Relaxed structures from a DFT study of C on Si's site near the interface of SiO2 on 4H-SiC(1-100)

They can include metastable forms and reference structures, such as a clean host or a free molecule. Learned potentials proposed many of the starting structures, and made any amorphous part.

A periodic cell (C81H4O69Si111, charge +2), relaxed in r2SCAN:
265
Lattice="12.3112 0 0 0 10.0772 0 -0.1149 0.7693 25.09" pbc="T T T"
C 4.626 7.193 0.141
Si 7.62 5.141 0.158
Si 4.529 5.277 0.161
C 7.797 7.052 0.158
C 1.494 7.188 0.231
H 3.044 10.039 0.168
Si 10.745 5.122 0.331
Si 1.485 5.297 0.304
C 10.74 7.02 0.332
Si 6.097 2.695 1.134
Si 3.03 2.791 1.12
C 9.154 4.544 1.126
C 6.079 4.582 1.05
Si 3.062 7.774 1.131
Si 6.157 7.79 1.073
Si 9.185 2.697 1.224
Si 12.298 2.657 1.152
C 12.303 4.548 1.172
C 3.04 4.686 1.187
Si 9.214 7.794 1.218
Si 12.294 7.784 1.184
C 3.051 9.641 1.193
C 6.178 9.663 1.154
C 9.201 9.665 1.171
C 12.238 9.652 1.185
Si 1.504 0.207 2.04
Si 4.595 0.215 2.023
C 1.531 2.1 2.033
C 4.556 2.111 2.008
Si 7.666 0.204 2.091
Si 10.732 0.203 2.096
C 7.636 2.095 2.07
C 10.747 2.094 2.072
Si 6.111 5.226 2.873
Si 9.18 5.22 2.911
Si 12.281 5.213 2.945
Si 3.046 5.262 2.948
C 6.153 7.127 2.855
C 9.209 7.12 2.939
C 12.283 7.114 2.936
C 3.057 7.151 2.921
Si 1.512 2.721 3.818
Si 4.572 2.723 3.801
Si 7.652 2.719 3.832
Si 10.742 2.718 3.836
C 1.51 4.611 3.846
C 4.588 4.615 3.812
C 7.645 4.609 3.804
C 10.727 4.607 3.818
Si 1.514 7.763 3.832
Si 4.601 7.768 3.796
Si 7.659 7.755 3.823
Si 10.753 7.753 3.844
C 1.502 9.649 3.82
C 7.672 9.639 3.845
C 4.599 9.654 3.804
C 10.739 9.637 3.851
Si 3.047 0.2 4.704
Si 6.123 0.204 4.713
Si 9.205 0.202 4.737
Si 12.282 0.201 4.727
C 3.044 2.095 4.705
C 6.114 2.097 4.698
C 9.201 2.097 4.721
C 12.281 2.098 4.716
Si 1.5 5.242 5.624
Si 4.587 5.242 5.593
Si 7.657 5.242 5.591
Si 10.733 5.242 5.601
C 1.505 7.136 5.617
C 4.599 7.139 5.585
C 7.667 7.135 5.591
C 10.744 7.132 5.609
Si 3.037 2.721 6.478
Si 6.122 2.724 6.468
Si 9.206 2.727 6.497
Si 12.272 2.726 6.492
C 3.049 4.611 6.503
C 6.121 4.611 6.48
C 9.201 4.614 6.49
C 12.261 4.614 6.511
Si 3.054 7.757 6.497
Si 6.135 7.763 6.49
Si 9.206 7.766 6.491
Si 12.271 7.759 6.521
C 3.045 9.645 6.483
C 6.131 9.65 6.482
C 12.28 9.646 6.5
C 9.212 9.653 6.502
C 4.585 2.094 7.337
C 1.493 2.094 7.368
C 7.663 2.106 7.364
C 10.746 2.111 7.409
Si 1.503 10.277 7.385
Si 4.585 10.276 7.362
Si 7.668 10.289 7.371
Si 10.749 10.287 7.398
Si 3.046 5.237 8.294
Si 6.125 5.242 8.255
Si 12.248 5.243 8.303
Si 9.203 5.254 8.271
C 3.056 7.132 8.285
C 6.155 7.133 8.269
C 9.209 7.143 8.256
C 12.254 7.133 8.315
Si 1.48 2.713 9.14
Si 4.583 2.721 9.089
Si 7.661 2.728 9.138
C 7.663 4.624 9.136
C 4.594 9.63 9.128
C 7.675 9.658 9.133
Si 10.747 2.732 9.203
C 1.479 4.6 9.165
C 4.606 4.607 9.18
C 10.708 4.631 9.246
Si 4.621 7.746 9.158
Si 1.499 7.755 9.175
Si 7.7 7.781 9.163
Si 10.698 7.773 9.209
C 1.498 9.642 9.164
C 10.759 9.655 9.165
C 3.046 2.061 9.93
C 6.106 2.083 9.965
C 9.191 2.071 10.043
Si 3.055 10.241 10.022
Si 6.126 10.276 9.999
Si 9.217 10.256 10.038
C -0.023 2.108 10.127
Si -0.029 10.28 10.097
Si 1.462 5.245 10.936
Si 7.683 5.295 10.887
C 4.689 7.125 10.942
Si 4.644 5.232 10.997
C 1.478 7.135 10.951
C 7.826 7.239 10.983
Si 10.668 5.312 11.065
C 10.535 7.241 11.058
Si 3.027 2.719 11.629
Si 6.059 2.691 11.708
Si 9.217 2.682 11.796
C 3.024 4.604 11.759
C 9.105 4.558 11.849
Si 3.102 7.707 11.791
Si 6.224 7.814 11.831
Si 12.21 7.776 11.839
C 9.149 7.884 11.776
C 9.215 9.514 11.781
C 3.074 9.581 11.799
C 6.131 9.684 11.768
Si -0.043 2.755 11.945
C 6.221 4.565 11.87
C 12.232 4.663 11.947
C -0.02 9.627 11.887
C 4.514 2.107 12.606
C 7.602 2.083 12.637
C 10.7 2.018 12.726
C 1.607 2.053 12.679
Si 1.562 10.217 12.711
Si 4.59 10.288 12.671
Si 7.674 10.274 12.65
Si 10.742 10.203 12.797
O 8.695 4.9 13.216
O 3.283 6.937 13.238
O 9.075 7.549 13.185
O 12.212 7.114 13.333
O 6.478 7.443 13.432
Si 7.134 4.428 13.546
Si 2.978 5.35 13.473
Si 0.059 5.52 13.641
H 10.621 2.387 13.761
O 7.333 2.787 13.867
O 2.117 2.512 13.971
H 4.638 9.826 14.072
Si 3.761 2.785 14.159
O 1.547 5.259 14.2
Si 7.82 8.019 14.206
O 1.752 9.702 14.227
O 7.709 9.653 14.152
O 3.984 4.412 14.343
O 10.826 9.743 14.364
O 11.364 5.087 14.815
O 6.574 5.055 14.872
O 4.227 2.085 15.508
O 2.869 7.731 15.734
Si 1.816 8.973 15.674
O 7.891 7.695 15.788
Si 11.254 9.369 15.898
O 0.298 8.472 15.953
O 11.054 3.08 16.448
Si 11.366 4.667 16.381
Si 6.127 5.127 16.423
O 5.142 6.41 16.524
O 11.605 0.609 16.738
O 10.063 8.639 16.671
O 2.321 10.08 16.755
Si 4.027 7.513 16.865
Si 4.217 2.82 16.959
O 5.507 3.763 17.025
O 2.982 3.851 17.109
O 0.493 4.922 17.114
O 10.184 5.439 17.138
O 7.499 5.199 17.208
Si 8.579 8.288 17.191
O 4.658 9.009 17.151
Si 11.736 2.012 17.456
O 0.964 2.418 17.735
Si 1.556 3.924 17.844
Si 3.605 10.128 17.758
O 7.801 9.572 17.88
O 4.188 1.551 17.965
Si 8.832 5.493 18.017
O 3.238 7.084 18.221
O 8.668 7.102 18.326
O 11.038 2.085 18.906
O 8.899 4.329 19.16
O 3.171 9.568 19.219
O 1.808 4.348 19.381
Si 8.016 10.152 19.422
Si 3.31 7.984 19.57
O 9.588 9.744 19.579
O 7.889 1.736 19.727
O 4.786 7.727 20.171
Si 8.556 3.189 20.292
O 11.672 8.107 20.344
O 7.008 9.264 20.399
Si 11.281 2.118 20.508
O 2.065 7.57 20.49
Si 10.667 9.344 20.704
Si 1.192 4.314 20.871
O 0.194 3.048 20.997
Si 6.108 8.038 21.034
O 11.539 10.675 21.026
O 9.896 2.725 21.082
O 0.368 5.703 21.099
Si 0.59 7.308 21.078
O 6.932 6.644 21.227
O 7.778 4.124 21.425
O 2.425 4.116 21.945
O 9.664 8.962 21.921
Si 7.787 5.594 22.129
O 9.229 6.389 22.343
O 5.535 8.351 22.52
O 0.585 7.895 22.585
Si 9.359 7.862 23.012
O 2.946 8.939 23.099
Si 2.74 4.497 23.478
Si 1.412 8.792 23.621
Si 4.49 8.928 23.583
O 4.091 5.414 23.749
O 7.305 5.442 23.694
O 0.783 10.309 23.683
O 4.96 10.497 23.735
O 7.648 0.896 23.853
O 10.501 0.871 23.882
O 1.461 5.42 23.904
O 8.012 8.245 23.912
H 10.694 5.479 24.01
O 10.596 8.14 24.057
Si 11.993 1.049 24.547
Si 6.17 1.124 24.539
Si 9.075 1.215 24.58
O 2.859 3.261 24.571
O 5.962 2.731 24.746
O -0.091 2.667 24.763
O 9.081 2.834 24.811

A periodic cell (C81H4O69Si111, charge +2), relaxed in r2SCAN:
265
Lattice="12.3112 0 0 0 10.0772 0 -0.1149 0.7693 25.09" pbc="T T T"
Si 7.632 5.17 0.183
Si 4.54 5.278 0.165
C 7.769 7.073 0.2
C 1.501 7.181 0.232
C 4.612 7.191 0.154
H 3.045 10.028 0.171
Si 10.762 5.142 0.336
Si 1.492 5.291 0.299
C 10.754 7.035 0.366
C 6.085 4.576 1.049
Si 6.17 7.774 1.042
Si -0.004 2.65 1.148
Si 6.106 2.692 1.127
Si 3.039 2.782 1.111
C 9.165 4.54 1.119
Si 3.065 7.761 1.122
Si 9.195 2.697 1.214
C 0.002 4.535 1.164
C 3.046 4.675 1.177
Si 9.224 7.76 1.185
Si 12.294 7.759 1.171
C 3.053 9.629 1.196
C 12.246 9.637 1.187
C 6.176 9.656 1.153
C 9.203 9.653 1.171
Si 1.508 0.194 2.032
Si 4.603 0.203 2.012
C 1.539 2.086 2.027
C 4.562 2.101 2.001
Si 7.674 0.189 2.074
Si 10.734 0.185 2.081
C 7.644 2.084 2.06
C 10.754 2.079 2.064
C 6.154 7.115 2.846
Si 3.055 5.248 2.935
Si 6.117 5.215 2.861
Si 9.191 5.209 2.898
Si 12.296 5.198 2.932
C -0.012 7.099 2.936
C 3.063 7.136 2.917
C 9.217 7.106 2.94
Si 1.524 2.704 3.805
Si 4.58 2.708 3.788
Si 7.66 2.702 3.813
Si 10.752 2.699 3.819
C 1.521 4.593 3.836
C 4.594 4.598 3.801
C 7.653 4.589 3.789
C 10.739 4.586 3.803
Si 1.524 7.745 3.813
Si 7.67 7.733 3.787
Si 10.761 7.729 3.813
Si 4.612 7.751 3.772
C 1.51 9.633 3.821
C 4.604 9.638 3.804
C 7.676 9.62 3.839
C 10.746 9.617 3.846
Si 3.057 0.183 4.691
Si 6.134 0.184 4.695
Si 9.212 0.178 4.713
Si 12.288 0.181 4.71
C -0.022 2.077 4.707
C 3.054 2.079 4.7
C 6.123 2.076 4.689
C 9.209 2.073 4.709
Si 1.515 5.221 5.602
Si 4.593 5.222 5.57
Si 7.663 5.218 5.559
Si 10.747 5.216 5.57
C 1.522 7.117 5.61
C 4.603 7.12 5.576
C 7.669 7.111 5.571
C 10.759 7.108 5.593
Si 6.131 2.697 6.448
Si 9.213 7.737 6.435
Si -0.028 2.7 6.472
Si 3.05 2.704 6.464
Si 9.215 2.692 6.472
C 3.06 4.595 6.496
C 6.128 4.585 6.456
C 9.21 4.581 6.457
C 12.274 4.589 6.488
Si -0.022 7.739 6.481
Si 3.065 7.742 6.481
Si 6.141 7.741 6.452
C -0.025 9.624 6.5
C 3.054 9.63 6.486
C 6.139 9.626 6.483
C 9.219 9.622 6.497
C 4.598 2.078 7.333
Si 4.597 10.261 7.349
C 1.502 2.079 7.36
C 7.674 2.065 7.357
C 10.752 2.075 7.396
Si 1.511 10.262 7.37
Si 7.681 10.254 7.356
Si 10.754 10.259 7.381
Si 6.123 5.208 8.213
Si 9.214 5.202 8.215
C 6.155 7.105 8.247
C 9.214 7.102 8.213
Si -0.039 5.212 8.259
Si 3.058 5.223 8.274
C -0.032 7.108 8.287
C 3.067 7.121 8.291
Si 1.493 2.7 9.121
Si 4.598 2.707 9.078
Si 7.672 2.682 9.116
C 7.667 4.568 9.068
Si 4.635 7.741 9.14
Si 7.703 7.74 9.066
Si 10.719 7.74 9.089
C 4.608 9.622 9.134
Si 10.758 2.689 9.176
C 1.492 4.592 9.151
C 4.617 4.598 9.17
C 10.725 4.582 9.181
Si 1.51 7.75 9.162
C 1.501 9.633 9.166
C 7.69 9.615 9.161
C 10.755 9.619 9.188
C 3.058 2.055 9.919
C 6.12 2.075 9.979
Si 3.063 10.238 10.007
Si 6.137 10.271 9.996
C -0.013 2.098 10.112
C 9.204 2.06 10.063
Si 9.223 10.248 10.065
Si -0.021 10.273 10.091
Si 7.672 5.172 10.792
Si 1.478 5.255 10.909
C 4.724 7.139 10.945
C 7.857 7.104 10.922
C 10.528 7.147 10.935
Si 4.653 5.241 10.97
Si 10.698 5.21 10.958
C 1.471 7.149 10.959
C 9.187 7.504 11.419
Si 3.038 2.721 11.609
Si 6.068 2.716 11.721
C 3.036 4.616 11.741
Si 9.223 2.707 11.826
C 9.124 4.581 11.78
Si 3.116 7.718 11.787
Si 6.27 7.83 11.809
Si 12.182 7.789 11.832
C 3.079 9.585 11.803
C 6.174 9.689 11.791
Si -0.008 2.779 11.914
C 6.224 4.599 11.852
C 12.248 4.681 11.901
C -0.043 9.644 11.907
C 9.233 9.806 11.984
O 9.133 8.354 12.461
C 1.613 2.07 12.65
C 4.522 2.113 12.6
C 7.606 2.188 12.664
Si 1.566 10.229 12.702
Si 4.586 10.299 12.651
Si 7.614 10.429 12.715
C 10.755 2.149 12.754
Si 10.814 10.375 12.872
O 8.704 5.131 13.103
O 3.315 6.95 13.238
O 12.08 7.101 13.31
Si 2.978 5.362 13.45
Si 7.183 4.552 13.522
O 6.468 7.505 13.49
Si 0.028 5.511 13.609
H 10.706 2.572 13.768
O 2.114 2.547 13.949
O 7.381 2.948 13.891
Si 3.756 2.801 14.136
H 4.652 9.822 14.059
O 1.531 5.311 14.154
O 1.707 9.71 14.227
O 3.988 4.429 14.327
O 7.548 9.837 14.276
O 10.798 9.864 14.418
Si 7.158 8.352 14.638
O 11.354 5.043 14.793
O 6.665 5.196 14.872
O 4.214 2.087 15.48
Si 1.731 9 15.684
O 2.745 7.727 15.754
Si 11.156 9.417 15.947
O 0.201 8.526 15.973
O 7.504 7.892 16.083
Si 11.307 4.657 16.374
Si 6.097 5.184 16.395
O 5.055 6.435 16.405
O 10.989 3.07 16.463
O 9.879 8.652 16.562
O 2.265 10.105 16.749
Si 3.949 7.521 16.838
O 11.452 0.589 16.895
Si 4.191 2.845 16.92
O 5.48 3.8 16.942
O 4.607 9.027 17.041
O 2.937 3.852 17.07
O 0.429 4.913 17.119
O 10.09 5.447 17.073
O 7.396 5.331 17.294
Si 8.512 8.39 17.376
Si 11.672 2.035 17.512
O 0.921 2.41 17.699
Si 3.582 10.153 17.714
Si 1.517 3.916 17.831
O 4.18 1.571 17.921
Si 8.792 5.526 18.044
O 7.758 9.677 18.022
O 3.264 7.095 18.234
O 8.696 7.142 18.399
O 11.024 2.191 18.968
O 8.887 4.356 19.165
O 3.2 9.588 19.177
O 1.803 4.328 19.359
Si 3.349 8.016 19.578
O 9.602 9.791 19.616
Si 8.027 10.233 19.573
O 7.901 1.801 19.834
O 4.841 7.793 20.14
O 11.708 8.168 20.334
Si 8.572 3.26 20.362
O 2.099 7.614 20.483
O 7.026 9.331 20.519
Si 11.291 2.181 20.572
Si 10.691 9.38 20.749
Si 1.221 4.346 20.872
O 0.223 3.086 21.038
O 0.399 5.741 21.045
O 11.544 0.652 21.05
O 9.918 2.812 21.145
Si 0.617 7.347 21.07
Si 6.121 8.069 21.087
O 6.951 6.681 21.228
O 7.781 4.19 21.454
O 2.465 4.158 21.925
O 9.682 8.984 21.939
Si 7.806 5.659 22.169
O 9.25 6.431 22.352
O 5.493 8.317 22.545
O 0.612 7.899 22.574
Si 9.385 7.899 23.066
O 2.939 8.957 23.105
Si 2.761 4.508 23.477
Si 1.41 8.791 23.638
Si 4.473 8.926 23.614
O 4.11 5.418 23.747
O 7.308 5.479 23.712
O 0.779 10.307 23.679
O 4.968 10.49 23.731
O 7.652 0.899 23.849
O 10.502 0.871 23.881
O 1.472 5.419 23.892
O 8.006 8.248 23.9
H 10.706 5.491 24.018
O 10.662 8.135 24.042
Si 6.175 1.117 24.542
Si 11.992 1.038 24.554
Si 9.076 1.206 24.587
O 2.87 3.26 24.557
O 5.964 2.727 24.74
O -0.083 2.657 24.76
O 9.086 2.828 24.804

A periodic cell (C81H4O69Si111, charge +2), relaxed in r2SCAN:
265
Lattice="12.3112 0 0 0 10.0772 0 -0.1149 0.7693 25.09" pbc="T T T"
C 4.599 7.204 0.149
Si 7.619 5.181 0.18
Si 4.529 5.293 0.171
C 7.757 7.084 0.191
C 1.486 7.191 0.227
H 3.025 10.037 0.163
Si 10.746 5.151 0.334
Si 1.477 5.301 0.298
C 10.74 7.043 0.362
C 6.072 4.588 1.049
Si 6.156 7.785 1.036
Si 6.09 2.703 1.124
Si 12.291 2.66 1.143
Si 3.023 2.792 1.111
C 9.149 4.55 1.117
Si 3.049 7.772 1.117
C 6.16 9.667 1.147
Si 9.179 2.706 1.209
C 12.297 4.544 1.162
C 3.03 4.686 1.177
Si 9.209 7.769 1.179
Si 12.278 7.768 1.168
C 3.034 9.639 1.188
C 12.228 9.646 1.181
C 9.187 9.663 1.164
Si 1.49 0.203 2.025
Si 4.585 0.213 2.003
C 1.522 2.095 2.022
C 4.546 2.11 1.996
Si 7.658 0.199 2.068
Si 10.716 0.195 2.075
C 7.628 2.094 2.055
C 10.737 2.088 2.06
C 6.135 7.124 2.841
Si 6.099 5.224 2.86
Si 9.172 5.217 2.896
Si 12.275 5.206 2.93
Si 3.034 5.257 2.934
C 3.04 7.144 2.912
C 9.198 7.114 2.934
C 12.278 7.107 2.932
Si 1.503 2.712 3.8
Si 4.559 2.715 3.782
Si 7.641 2.71 3.808
Si 10.733 2.708 3.815
C 1.5 4.601 3.835
C 4.574 4.605 3.798
C 7.634 4.597 3.787
C 10.719 4.595 3.802
Si 7.65 7.741 3.782
Si 10.739 7.737 3.81
Si 1.5 7.753 3.809
Si 4.588 7.758 3.764
C 1.487 9.64 3.812
C 4.58 9.645 3.792
C 7.657 9.628 3.832
C 10.726 9.625 3.84
Si 3.032 0.189 4.679
Si 6.11 0.19 4.679
Si 9.193 0.186 4.707
Si 12.267 0.189 4.702
C 3.032 2.084 4.692
C 6.102 2.082 4.679
C 9.19 2.081 4.704
C 12.27 2.085 4.703
Si 1.489 5.227 5.602
Si 4.569 5.226 5.566
Si 7.641 5.223 5.558
Si 10.723 5.224 5.571
C 1.491 7.122 5.606
C 4.573 7.124 5.566
C 7.646 7.117 5.567
C 10.732 7.115 5.591
Si 6.105 2.701 6.438
Si 6.111 7.743 6.436
Si 9.188 7.742 6.437
Si 3.024 2.707 6.455
Si 9.193 2.703 6.467
Si 12.262 2.709 6.468
C 3.034 4.597 6.491
C 6.104 4.588 6.452
C 9.187 4.59 6.46
C 12.248 4.597 6.492
Si 3.033 7.744 6.472
Si 12.258 7.744 6.482
C 3.022 9.631 6.47
C 6.109 9.628 6.46
C 9.197 9.629 6.492
C 12.261 9.63 6.491
C 4.57 2.075 7.318
C 7.649 2.072 7.342
Si 4.564 10.259 7.324
Si 7.646 10.263 7.326
C 1.478 2.082 7.357
C 10.733 2.088 7.392
Si 1.484 10.266 7.364
Si 10.736 10.272 7.37
Si 6.099 5.202 8.212
Si 9.188 5.21 8.222
C 6.112 7.098 8.225
C 9.184 7.111 8.22
Si 3.028 5.22 8.271
Si 12.239 5.215 8.269
C 3.026 7.116 8.28
C 12.241 7.111 8.294
Si 7.648 7.743 9.041
Si 1.471 2.703 9.119
Si 4.568 2.699 9.063
Si 7.644 2.68 9.104
C 7.644 4.571 9.079
Si 4.592 7.726 9.12
Si 10.688 7.757 9.109
C 4.565 9.608 9.097
C 7.641 9.613 9.115
Si 10.739 2.7 9.176
C 1.464 4.593 9.152
C 4.59 4.585 9.162
C 10.692 4.601 9.205
Si 1.474 7.75 9.164
C 1.469 9.635 9.159
C 10.747 9.629 9.179
C 3.033 2.051 9.916
C 6.088 2.055 9.949
C 9.183 2.026 10.034
Si 3.036 10.233 9.987
Si 9.183 10.218 9.978
Si 6.082 10.256 9.952
C -0.032 2.107 10.116
Si -0.035 10.289 10.108
Si 7.664 5.192 10.812
Si 1.447 5.253 10.912
C 4.668 7.098 10.919
C 7.79 7.146 10.909
Si 4.631 5.204 10.967
Si 10.649 5.264 10.999
C 1.426 7.147 10.962
C 10.442 7.219 11.006
C 9.069 7.796 11.297
Si 3.023 2.712 11.611
Si 6.065 2.663 11.695
C 3.01 4.603 11.741
C 6.051 9.645 11.73
Si 9.22 2.644 11.788
C 6.218 4.547 11.85
C 9.105 4.539 11.792
Si 3.079 7.703 11.771
Si 6.187 7.799 11.769
C 8.98 9.218 11.773
C 3.068 9.571 11.769
Si -0.02 2.783 11.92
C 12.221 4.684 11.907
Si 12.141 7.816 11.857
C 0.011 9.669 11.927
C 7.623 2.044 12.576
C 4.513 2.1 12.595
Si 7.537 10.237 12.592
Si 4.544 10.288 12.631
C 1.611 2.057 12.672
C 10.739 2.113 12.747
Si 1.611 10.214 12.699
O 9.829 9.362 12.887
O 8.692 5.027 13.134
Si 11.066 10.408 13.108
O 3.304 6.947 13.223
O 12.048 7.094 13.327
Si 2.969 5.36 13.446
Si 7.183 4.42 13.516
O 6.463 7.465 13.457
Si 0.019 5.501 13.613
H 10.637 2.598 13.731
O 7.393 2.79 13.831
O 2.123 2.539 13.967
H 4.625 9.796 14.034
Si 3.766 2.802 14.141
O 1.526 5.322 14.154
O 1.781 9.615 14.196
O 7.479 9.787 14.201
O 3.98 4.432 14.325
Si 7.107 8.316 14.632
O 11.296 10.229 14.694
O 11.379 4.958 14.797
O 6.666 5.056 14.868
O 4.264 2.106 15.48
Si 1.84 8.961 15.675
O 2.85 7.686 15.752
O 7.564 7.879 16.052
O 0.333 8.501 16.09
Si 11.335 9.459 16.127
Si 11.383 4.541 16.371
Si 6.166 5.126 16.408
O 5.138 6.389 16.419
O 11.117 2.937 16.471
O 9.945 8.702 16.467
O 2.404 10.107 16.678
Si 4.268 2.814 16.945
Si 4.03 7.47 16.856
O 5.561 3.76 17.003
O 3.021 3.817 17.141
O 0.506 4.83 17.099
O 10.176 5.327 17.089
O 4.703 8.97 17.064
O 7.489 5.321 17.257
Si 8.598 8.395 17.321
O 11.55 10.538 17.289
Si 11.766 1.998 17.635
Si 3.675 10.117 17.697
O 1.023 2.352 17.787
O 4.296 1.52 17.916
Si 1.586 3.873 17.872
Si 8.873 5.503 18.031
O 7.827 9.662 17.991
O 3.315 7.051 18.24
O 8.821 7.137 18.325
O 11.085 2.349 19.041
O 3.217 9.562 19.14
O 8.908 4.374 19.194
O 1.804 4.324 19.397
Si 8.054 10.238 19.548
Si 3.367 7.998 19.568
O 9.631 9.825 19.616
O 7.918 1.809 19.813
O 4.855 7.797 20.144
O 11.73 8.202 20.322
Si 8.574 3.266 20.374
O 2.111 7.615 20.472
O 7.042 9.337 20.486
Si 11.298 2.229 20.646
Si 10.711 9.407 20.751
Si 1.223 4.367 20.907
O 0.398 5.764 21.048
O 11.555 0.683 21.066
Si 0.626 7.367 21.061
Si 6.134 8.087 21.084
O 9.896 2.814 21.201
O 0.22 3.124 21.155
O 6.961 6.699 21.229
O 7.763 4.196 21.453
O 2.488 4.189 21.931
O 9.696 8.984 21.927
Si 7.803 5.665 22.169
O 9.25 6.433 22.354
O 5.501 8.351 22.538
O 0.612 7.919 22.565
Si 9.386 7.905 23.059
O 2.933 8.968 23.1
Si 2.763 4.524 23.486
Si 1.404 8.806 23.636
Si 4.467 8.94 23.607
O 7.298 5.488 23.71
O 0.771 10.32 23.679
O 4.95 10.508 23.73
O 7.636 0.909 23.843
O 4.109 5.434 23.754
O 10.488 0.88 23.875
O 1.465 5.429 23.892
O 8.006 8.257 23.892
H 10.691 5.497 24.017
O 10.661 8.143 24.039
Si 11.977 1.048 24.55
Si 6.161 1.131 24.537
Si 9.062 1.216 24.58
O 2.863 3.271 24.558
O 5.951 2.74 24.736
O -0.099 2.667 24.756
O 9.072 2.837 24.8
